Relaxed structures: Fm-3m KBr(110) on Imma Zn2SnO4(001) [spinel (100)]

4 cells of KBr(110) on 3 of Zn2SnO4(001), with [001] along [010]; the film is strained by −3.0% and −4.7% in the plane and +2.8% along its normal. The learned potential PET-MAD placed the film on the substrate, for up to three pairs of terminations. DFT then relaxed up to 6 Å on each side of the interface, with the rest of the substrate held and the rest of the film rigid, and the same atoms of each slab alone.

The interface (32 Br, 32 K, 144 O, 36 Sn and 72 Zn atoms), relaxed in r2SCAN+rVV10:
316
Lattice="0 6.236 0 -17.9532 0 0 0 0 57.6" pbc="T T F"
O -13.29 1.557 7.25
O -7.306 1.557 7.25
O -1.321 1.557 7.25
O -16.617 4.676 7.188
O -13.309 4.676 7.185
O -10.633 4.676 7.188
O -7.325 4.676 7.185
O -4.649 4.676 7.188
O -1.34 4.676 7.185
O -16.638 1.557 7.251
O -10.653 1.557 7.251
O -4.669 1.557 7.251
Sn -11.971 3.121 7.397
Sn -5.986 3.121 7.397
Sn -0.002 3.121 7.397
Sn -11.97 6.23 7.397
Sn -5.986 6.23 7.397
Sn -0.002 6.23 7.397
Zn -14.962 4.674 8.365
Zn -8.977 4.674 8.365
Zn -2.993 4.674 8.365
O -11.974 0.104 9.403
O -5.989 0.104 9.403
O -0.005 0.104 9.403
Zn -16.433 1.557 9.396
Zn -13.499 1.558 9.392
Zn -10.449 1.557 9.396
Zn -7.514 1.558 9.392
Zn -4.465 1.557 9.396
Zn -1.53 1.558 9.392
O -11.973 3.012 9.404
O -5.988 3.012 9.404
O -0.004 3.012 9.404
O -14.965 0.082 9.518
O -8.98 0.082 9.518
O -2.996 0.082 9.518
O -14.965 3.032 9.519
O -8.981 3.032 9.519
O -2.996 3.032 9.519
Zn -11.969 4.676 10.43
Zn -5.985 4.676 10.43
Zn 0 4.676 10.43
O -16.352 1.558 11.564
O -13.571 1.558 11.565
O -10.368 1.558 11.564
O -7.586 1.558 11.565
O -4.384 1.558 11.564
O -1.602 1.558 11.565
Sn -14.961 3.117 11.569
Sn -8.976 3.117 11.569
Sn -2.992 3.117 11.569
O -16.351 4.675 11.61
O -13.573 4.677 11.609
O -10.366 4.675 11.61
O -7.588 4.677 11.609
O -4.382 4.675 11.61
O -1.604 4.677 11.609
Sn -14.962 6.235 11.569
Sn -8.977 6.235 11.569
Sn -2.993 6.235 11.569
Zn -11.969 1.559 12.793
Zn -5.984 1.559 12.793
Zn 0 1.559 12.793
O -14.961 3.224 13.609
O -8.977 3.224 13.609
O -2.992 3.224 13.609
O -14.961 6.13 13.609
O -8.977 6.13 13.609
O -2.992 6.13 13.609
Zn -16.457 4.677 13.736
Zn -13.465 4.677 13.736
Zn -10.473 4.677 13.736
Zn -7.481 4.677 13.736
Zn -4.488 4.677 13.736
Zn -1.496 4.677 13.736
O -11.969 3.224 13.863
O -5.984 3.224 13.863
O 0 3.224 13.863
O -11.969 6.13 13.863
O -5.984 6.13 13.863
O 0 6.13 13.863
Zn -14.961 1.559 14.679
Zn -8.977 1.559 14.679
Zn -2.992 1.559 14.679
Sn -11.969 0 15.901
Sn -5.984 0 15.901
Sn 0 0 15.901
O -16.554 1.559 15.907
O -13.368 1.559 15.907
O -10.57 1.559 15.907
O -7.384 1.559 15.907
O -4.585 1.559 15.907
O -1.399 1.559 15.907
Sn -11.969 3.118 15.901
Sn -5.984 3.118 15.901
Sn 0 3.118 15.901
O -16.554 4.677 15.895
O -13.368 4.677 15.895
O -10.57 4.677 15.895
O -7.384 4.677 15.895
O -4.585 4.677 15.895
O -1.399 4.677 15.895
Zn -14.961 4.677 17.123
Zn -8.977 4.677 17.123
Zn -2.992 4.677 17.123
O -11.969 0.106 17.939
O -5.984 0.106 17.939
O 0 0.106 17.939
O -11.969 3.013 17.939
O -5.984 3.013 17.939
O 0 3.013 17.939
Zn -16.457 1.559 18.066
Zn -13.465 1.559 18.066
Zn -10.473 1.559 18.066
Zn -7.481 1.559 18.066
Zn -4.488 1.559 18.066
Zn -1.496 1.559 18.066
O -14.961 0.106 18.193
O -8.977 0.106 18.193
O -2.992 0.106 18.193
O -14.961 3.013 18.193
O -8.977 3.013 18.193
O -2.992 3.013 18.193
Zn -11.969 4.677 19.009
Zn -5.984 4.677 19.009
Zn 0 4.677 19.009
Sn -14.961 0 20.231
Sn -8.977 0 20.231
Sn -2.992 0 20.231
O -16.36 1.559 20.225
O -13.562 1.559 20.225
O -10.376 1.559 20.225
O -7.577 1.559 20.225
O -4.391 1.559 20.225
O -1.593 1.559 20.225
Sn -14.961 3.118 20.231
Sn -8.977 3.118 20.231
Sn -2.992 3.118 20.231
O -16.36 4.677 20.236
O -13.562 4.677 20.236
O -10.376 4.677 20.236
O -7.577 4.677 20.236
O -4.391 4.677 20.236
O -1.593 4.677 20.236
Zn -11.969 1.559 21.453
Zn -5.984 1.559 21.453
Zn 0 1.559 21.453
O -14.961 3.224 22.269
O -8.977 3.224 22.269
O -2.992 3.224 22.269
O -14.961 6.13 22.269
O -8.977 6.13 22.269
O -2.992 6.13 22.269
Zn -16.457 4.677 22.396
Zn -13.465 4.677 22.396
Zn -10.473 4.677 22.396
Zn -7.481 4.677 22.396
Zn -4.488 4.677 22.396
Zn -1.496 4.677 22.396
O -11.969 3.224 22.523
O -5.984 3.224 22.523
O 0 3.224 22.523
O -11.969 6.13 22.523
O -5.984 6.13 22.523
O 0 6.13 22.523
Zn -14.961 1.559 23.339
Zn -8.977 1.559 23.339
Zn -2.992 1.559 23.339
Sn -11.969 0 24.561
Sn -5.984 0 24.561
Sn 0 0 24.561
O -16.554 1.559 24.566
O -13.368 1.559 24.566
O -10.57 1.559 24.566
O -7.384 1.559 24.566
O -4.585 1.559 24.566
O -1.399 1.559 24.566
Sn -11.969 3.118 24.561
Sn -5.984 3.118 24.561
Sn 0 3.118 24.561
O -16.554 4.677 24.555
O -13.368 4.677 24.555
O -10.57 4.677 24.555
O -7.384 4.677 24.555
O -4.585 4.677 24.555
O -1.399 4.677 24.555
Zn -14.961 4.677 25.782
Zn -8.977 4.677 25.782
Zn -2.992 4.677 25.782
O -11.963 0.119 26.593
O -5.987 0.111 26.595
O 0 0.11 26.593
O -11.963 2.999 26.593
O -5.987 3.008 26.595
O 0.001 3.008 26.593
Zn -16.474 1.558 26.725
Zn -13.464 1.559 26.72
Zn -10.467 1.559 26.722
Zn -7.465 1.559 26.734
Zn -4.485 1.56 26.744
Zn -1.499 1.56 26.741
O -14.959 0.12 26.821
O -8.976 0.116 26.838
O -14.959 2.998 26.82
O -8.976 3.002 26.837
O -2.994 0.111 26.853
O -2.994 3.008 26.854
Zn -11.959 4.677 27.606
Zn -5.963 4.678 27.64
Zn -0.019 4.677 27.639
Sn -14.976 0.002 28.847
Sn -14.977 3.117 28.845
O -16.345 4.678 28.826
O -13.574 4.678 28.791
O -10.363 4.678 28.826
O -7.586 4.678 28.844
O -4.368 4.678 28.845
O -1.613 4.678 28.841
Sn -8.961 0 28.867
Sn -2.987 0.018 28.898
O -16.343 1.559 28.916
O -13.58 1.56 28.927
O -10.352 1.559 28.944
O -7.596 1.561 28.941
O -4.386 1.56 28.927
O -1.592 1.56 28.921
Sn -8.962 3.12 28.865
Sn -2.987 3.102 28.899
Zn -11.964 1.555 30.285
Zn -5.95 1.561 30.383
Zn -0.002 1.558 30.369
Zn -13.256 4.672 30.8
O -14.919 3.312 30.913
O -9.002 3.32 30.943
Zn -16.603 4.679 30.922
Zn -10.685 4.676 30.861
Zn -7.298 4.677 30.925
Zn -4.634 4.681 30.876
Zn -1.334 4.676 30.881
O -14.92 6.047 30.916
O -9.006 6.04 30.945
O -2.982 3.272 30.965
O -2.983 6.083 30.964
O -11.976 3.24 31.233
O -17.928 3.281 31.195
O -5.983 3.278 31.227
O -17.931 6.074 31.201
O -11.981 6.107 31.24
O -5.988 6.079 31.222
Zn -14.734 1.562 31.585
Zn -9.12 1.562 31.597
Zn -2.945 1.56 31.9
K -13.79 4.705 33.65
K -9.515 4.691 33.636
K -5.206 4.656 33.722
K -0.459 4.693 33.702
Br -4.738 1.541 33.795
Br -1.093 1.573 33.753
Br -14.224 1.583 33.965
Br -9.48 1.572 34.005
K -16.572 1.574 36.062
K -7.124 1.561 36.128
Br -16.191 4.693 36.077
Br -11.73 4.691 36.105
Br -7.363 4.68 36.125
K -11.838 1.573 36.218
Br -2.823 4.677 36.173
K -2.855 1.559 36.293
Br -14.049 1.569 38.541
Br -9.561 1.569 38.541
Br -5.072 1.569 38.541
Br -0.584 1.569 38.541
K -14.049 4.687 38.541
K -9.561 4.687 38.541
K -5.072 4.687 38.541
K -0.584 4.687 38.541
K -16.293 1.569 40.919
K -11.805 1.569 40.919
K -7.317 1.569 40.919
K -2.828 1.569 40.919
Br -16.293 4.687 40.919
Br -11.805 4.687 40.919
Br -7.317 4.687 40.919
Br -2.828 4.687 40.919
Br -14.049 1.569 43.297
Br -9.561 1.569 43.297
Br -5.072 1.569 43.297
Br -0.584 1.569 43.297
K -14.049 4.687 43.297
K -9.561 4.687 43.297
K -5.072 4.687 43.297
K -0.584 4.687 43.297
K -16.293 1.569 45.674
K -11.805 1.569 45.674
K -7.317 1.569 45.674
K -2.828 1.569 45.674
Br -16.293 4.687 45.674
Br -11.805 4.687 45.674
Br -7.317 4.687 45.674
Br -2.828 4.687 45.674
Br -14.053 1.573 48.052
Br -9.565 1.573 48.052
Br -5.077 1.573 48.052
Br -0.588 1.573 48.052
K -14.043 4.686 48.085
K -9.554 4.686 48.085
K -5.066 4.686 48.085
K -0.578 4.686 48.085
K -16.302 1.563 50.347
K -11.813 1.563 50.347
K -7.325 1.563 50.347
K -2.837 1.563 50.347
Br -16.281 4.684 50.414
Br -11.793 4.684 50.414
Br -7.304 4.684 50.414
Br -2.816 4.684 50.414

The strained slab of Fm-3m KBr(110) alone (32 Br and 32 K atoms), relaxed in r2SCAN+rVV10:
64
Lattice="0 6.236 0 -17.9532 0 0 0 0 30.24" pbc="T T F"
Br -14.03 1.567 6.816
Br -9.542 1.567 6.816
Br -5.054 1.567 6.816
Br -0.565 1.567 6.816
K -14.044 4.684 6.883
K -9.556 4.684 6.883
K -5.068 4.684 6.883
K -0.58 4.684 6.883
K -16.281 1.571 9.141
K -11.792 1.571 9.141
K -7.304 1.571 9.141
K -2.816 1.571 9.141
Br -16.286 4.69 9.174
Br -11.798 4.69 9.174
Br -7.309 4.69 9.174
Br -2.821 4.69 9.174
Br -14.039 1.573 11.552
Br -9.551 1.573 11.552
Br -5.062 1.573 11.552
Br -0.574 1.573 11.552
K -14.039 4.691 11.552
K -9.551 4.691 11.552
K -5.062 4.691 11.552
K -0.574 4.691 11.552
K -16.283 1.573 13.93
K -11.795 1.573 13.93
K -7.306 1.573 13.93
K -2.818 1.573 13.93
Br -16.283 4.691 13.93
Br -11.795 4.691 13.93
Br -7.306 4.691 13.93
Br -2.818 4.691 13.93
Br -14.039 1.573 16.307
Br -9.551 1.573 16.307
Br -5.062 1.573 16.307
Br -0.574 1.573 16.307
K -14.039 4.691 16.307
K -9.551 4.691 16.307
K -5.062 4.691 16.307
K -0.574 4.691 16.307
K -16.283 1.573 18.685
K -11.795 1.573 18.685
K -7.306 1.573 18.685
K -2.818 1.573 18.685
Br -16.283 4.691 18.685
Br -11.795 4.691 18.685
Br -7.306 4.691 18.685
Br -2.818 4.691 18.685
Br -14.043 1.577 21.063
Br -9.555 1.577 21.063
Br -5.066 1.577 21.063
Br -0.578 1.577 21.063
K -14.033 4.69 21.095
K -9.544 4.69 21.095
K -5.056 4.69 21.095
K -0.568 4.69 21.095
K -16.291 1.567 23.358
K -11.803 1.567 23.358
K -7.315 1.567 23.358
K -2.826 1.567 23.358
Br -16.271 4.688 23.424
Br -11.782 4.688 23.424
Br -7.294 4.688 23.424
Br -2.806 4.688 23.424

The interface (32 Br, 32 K, 144 O, 36 Sn and 72 Zn atoms), relaxed in r2SCAN+rVV10:
316
Lattice="0 6.236 0 -17.9532 0 0 0 0 57.6" pbc="T T F"
Zn -14.975 4.676 7.064
Zn -8.99 4.676 7.064
Zn -3.006 4.676 7.064
O -11.973 0.123 7.313
O -5.989 0.123 7.313
O -0.004 0.123 7.313
O -11.971 2.992 7.314
O -5.986 2.992 7.314
O -0.002 2.992 7.314
Zn -13.284 1.558 7.449
Zn -7.3 1.558 7.449
Zn -1.316 1.558 7.449
O -14.964 0.202 7.503
O -8.98 0.202 7.503
O -2.995 0.202 7.503
Zn -16.644 1.557 7.456
Zn -10.66 1.557 7.456
Zn -4.675 1.557 7.456
O -14.964 2.913 7.501
O -8.98 2.913 7.501
O -2.995 2.913 7.501
Zn -11.972 4.676 8.179
Zn -5.988 4.676 8.179
Zn -0.003 4.676 8.179
O -16.323 4.675 9.539
O -13.6 4.677 9.542
O -10.339 4.675 9.539
O -7.616 4.677 9.542
O -4.354 4.675 9.539
O -1.631 4.677 9.542
Sn -14.962 0.018 9.613
Sn -8.977 0.018 9.613
Sn -2.993 0.018 9.613
O -16.346 1.558 9.615
O -13.577 1.558 9.616
O -10.362 1.558 9.615
O -7.593 1.558 9.616
O -4.377 1.558 9.615
O -1.608 1.558 9.616
Sn -14.961 3.098 9.612
Sn -8.977 3.098 9.612
Sn -2.992 3.098 9.612
Zn -11.968 1.558 10.813
Zn -5.984 1.558 10.813
Zn 0.001 1.558 10.813
O -14.961 3.232 11.645
O -8.977 3.232 11.645
O -2.993 3.232 11.645
O -14.962 6.123 11.646
O -8.977 6.123 11.646
O -2.993 6.123 11.646
Zn -16.457 4.677 11.74
Zn -13.465 4.677 11.74
Zn -10.473 4.677 11.74
Zn -7.481 4.677 11.74
Zn -4.488 4.677 11.74
Zn -1.496 4.677 11.74
O -11.969 3.224 11.867
O -5.984 3.224 11.867
O 0 3.224 11.867
O -11.969 6.13 11.867
O -5.984 6.13 11.867
O 0 6.13 11.867
Zn -14.961 1.559 12.683
Zn -8.977 1.559 12.683
Zn -2.992 1.559 12.683
Sn -11.969 0 13.905
Sn -5.984 0 13.905
Sn 0 0 13.905
O -16.554 1.559 13.91
O -13.368 1.559 13.91
O -10.57 1.559 13.91
O -7.384 1.559 13.91
O -4.585 1.559 13.91
O -1.399 1.559 13.91
Sn -11.969 3.118 13.905
Sn -5.984 3.118 13.905
Sn 0 3.118 13.905
O -16.554 4.677 13.899
O -13.368 4.677 13.899
O -10.57 4.677 13.899
O -7.384 4.677 13.899
O -4.585 4.677 13.899
O -1.399 4.677 13.899
Zn -14.961 4.677 15.126
Zn -8.977 4.677 15.126
Zn -2.992 4.677 15.126
O -11.969 0.106 15.943
O -5.984 0.106 15.943
O 0 0.106 15.943
O -11.969 3.013 15.943
O -5.984 3.013 15.943
O 0 3.013 15.943
Zn -16.457 1.559 16.069
Zn -13.465 1.559 16.069
Zn -10.473 1.559 16.069
Zn -7.481 1.559 16.069
Zn -4.488 1.559 16.069
Zn -1.496 1.559 16.069
O -14.961 0.106 16.196
O -8.977 0.106 16.196
O -2.992 0.106 16.196
O -14.961 3.013 16.196
O -8.977 3.013 16.196
O -2.992 3.013 16.196
Zn -11.969 4.677 17.013
Zn -5.984 4.677 17.013
Zn 0 4.677 17.013
Sn -14.961 0 18.234
Sn -8.977 0 18.234
Sn -2.992 0 18.234
O -16.36 1.559 18.229
O -13.562 1.559 18.229
O -10.376 1.559 18.229
O -7.577 1.559 18.229
O -4.391 1.559 18.229
O -1.593 1.559 18.229
Sn -14.961 3.118 18.234
Sn -8.977 3.118 18.234
Sn -2.992 3.118 18.234
O -16.36 4.677 18.24
O -13.562 4.677 18.24
O -10.376 4.677 18.24
O -7.577 4.677 18.24
O -4.391 4.677 18.24
O -1.593 4.677 18.24
Zn -11.969 1.559 19.456
Zn -5.984 1.559 19.456
Zn 0 1.559 19.456
O -14.961 3.224 20.272
O -8.977 3.224 20.272
O -2.992 3.224 20.272
O -14.961 6.13 20.272
O -8.977 6.13 20.272
O -2.992 6.13 20.272
Zn -16.457 4.677 20.399
Zn -13.465 4.677 20.399
Zn -10.473 4.677 20.399
Zn -7.481 4.677 20.399
Zn -4.488 4.677 20.399
Zn -1.496 4.677 20.399
O -11.969 3.224 20.526
O -5.984 3.224 20.526
O 0 3.224 20.526
O -11.969 6.13 20.526
O -5.984 6.13 20.526
O 0 6.13 20.526
Zn -14.961 1.559 21.342
Zn -8.977 1.559 21.342
Zn -2.992 1.559 21.342
Sn -11.969 0 22.564
Sn -5.984 0 22.564
Sn 0 0 22.564
O -16.554 1.559 22.57
O -13.368 1.559 22.57
O -10.57 1.559 22.57
O -7.384 1.559 22.57
O -4.585 1.559 22.57
O -1.399 1.559 22.57
Sn -11.969 3.118 22.564
Sn -5.984 3.118 22.564
Sn 0 3.118 22.564
O -16.554 4.677 22.558
O -13.368 4.677 22.558
O -10.57 4.677 22.558
O -7.384 4.677 22.558
O -4.585 4.677 22.558
O -1.399 4.677 22.558
Zn -14.961 4.677 23.786
Zn -8.977 4.677 23.786
Zn -2.992 4.677 23.786
O -11.969 0.106 24.602
O -5.984 0.106 24.602
O 0 0.106 24.602
O -11.969 3.013 24.602
O -5.984 3.013 24.602
O 0 3.013 24.602
Zn -16.457 1.559 24.729
Zn -13.465 1.559 24.729
Zn -10.473 1.559 24.729
Zn -7.481 1.559 24.729
Zn -4.488 1.559 24.729
Zn -1.496 1.559 24.729
O -14.961 0.106 24.856
O -8.977 0.106 24.856
O -2.992 0.106 24.856
O -14.961 3.013 24.856
O -8.977 3.013 24.856
O -2.992 3.013 24.856
Zn -11.969 4.677 25.672
Zn -5.984 4.677 25.672
Zn 0 4.677 25.672
Sn -14.967 0.002 26.894
Sn -2.99 0.001 26.894
O -16.36 1.574 26.868
O -13.583 1.569 26.875
O -10.364 1.567 26.863
O -7.593 1.567 26.864
O -4.375 1.568 26.875
O -1.598 1.573 26.868
Sn -14.964 3.124 26.876
Sn -8.979 3.121 26.882
Sn -2.994 3.123 26.877
O -16.362 4.672 26.898
O -13.576 4.674 26.897
O -10.371 4.668 26.903
O -7.587 4.667 26.902
O -4.381 4.673 26.899
O -1.596 4.671 26.897
Sn -8.978 6.233 26.917
Zn -0.002 1.647 28.038
Zn -11.957 1.627 28.053
Zn -6 1.628 28.053
O -14.989 3.216 28.921
O -8.981 3.196 28.935
O -2.974 3.213 28.922
O -14.998 6.132 28.929
O -2.964 6.13 28.931
Zn -13.46 4.643 29.042
Zn -4.496 4.643 29.049
O -11.942 6.124 28.96
O -8.98 6.135 28.97
O -6.017 6.122 28.957
O -0.006 6.139 28.99
Zn -16.435 4.65 29.063
Zn -10.451 4.614 29.096
Zn -7.508 4.611 29.091
Zn -1.526 4.646 29.06
O -11.973 3.208 29.215
O -5.985 3.209 29.217
O -0.005 3.244 29.243
Zn -14.965 1.571 29.989
Zn -3.004 1.568 29.994
Zn -8.984 1.589 30.095
Sn -11.945 0.058 30.936
Sn -6.025 0.058 30.932
Sn -0.013 0.087 30.947
O -13.326 4.784 31.116
O -4.642 4.787 31.127
O -13.363 1.512 31.162
O -4.607 1.512 31.163
O -16.598 1.574 31.283
O -10.651 1.579 31.262
O -7.316 1.58 31.259
O -1.373 1.578 31.286
Sn -12.035 3.154 31.298
Sn -5.931 3.154 31.3
Sn -0.009 3.18 31.293
O -10.684 4.732 31.283
O -7.284 4.729 31.28
O -16.646 4.794 31.341
O -1.325 4.793 31.35
K -14.673 5.994 32.972
K -3.374 6.022 33.048
K -8.984 5.854 33.378
Br -13.023 3.099 33.823
Br -4.92 3.075 33.824
Br -8.97 2.781 33.978
Br -17.946 2.925 34.047
K -0.013 6.014 34.234
Br -6.595 6.027 36.205
Br -15.663 6.059 36.187
Br -2.284 6.064 36.212
K -15.436 2.94 36.252
K -11.055 2.898 36.282
K -6.885 2.904 36.282
K -2.491 2.945 36.264
Br -11.292 6.021 36.252
Br -17.943 2.925 38.636
Br -13.455 2.925 38.636
Br -8.967 2.925 38.636
Br -4.479 2.925 38.636
K -17.943 6.043 38.636
K -13.455 6.043 38.636
K -8.967 6.043 38.636
K -4.479 6.043 38.636
K -15.699 2.925 41.014
K -11.211 2.925 41.014
K -6.723 2.925 41.014
K -2.234 2.925 41.014
Br -15.699 6.043 41.014
Br -11.211 6.043 41.014
Br -6.723 6.043 41.014
Br -2.234 6.043 41.014
Br -17.943 2.925 43.391
Br -13.455 2.925 43.391
Br -8.967 2.925 43.391
Br -4.479 2.925 43.391
K -17.943 6.043 43.391
K -13.455 6.043 43.391
K -8.967 6.043 43.391
K -4.479 6.043 43.391
K -15.699 2.925 45.769
K -11.211 2.925 45.769
K -6.723 2.925 45.769
K -2.234 2.925 45.769
Br -15.699 6.043 45.769
Br -11.211 6.043 45.769
Br -6.723 6.043 45.769
Br -2.234 6.043 45.769
Br -17.947 2.929 48.147
Br -13.459 2.929 48.147
Br -8.971 2.929 48.147
Br -4.482 2.929 48.147
K -17.937 6.042 48.179
K -13.449 6.042 48.179
K -8.96 6.042 48.179
K -4.472 6.042 48.179
K -15.707 2.919 50.442
K -11.219 2.919 50.442
K -6.731 2.919 50.442
K -2.243 2.919 50.442
Br -15.687 6.04 50.508
Br -11.198 6.04 50.508
Br -6.71 6.04 50.508
Br -2.222 6.04 50.508
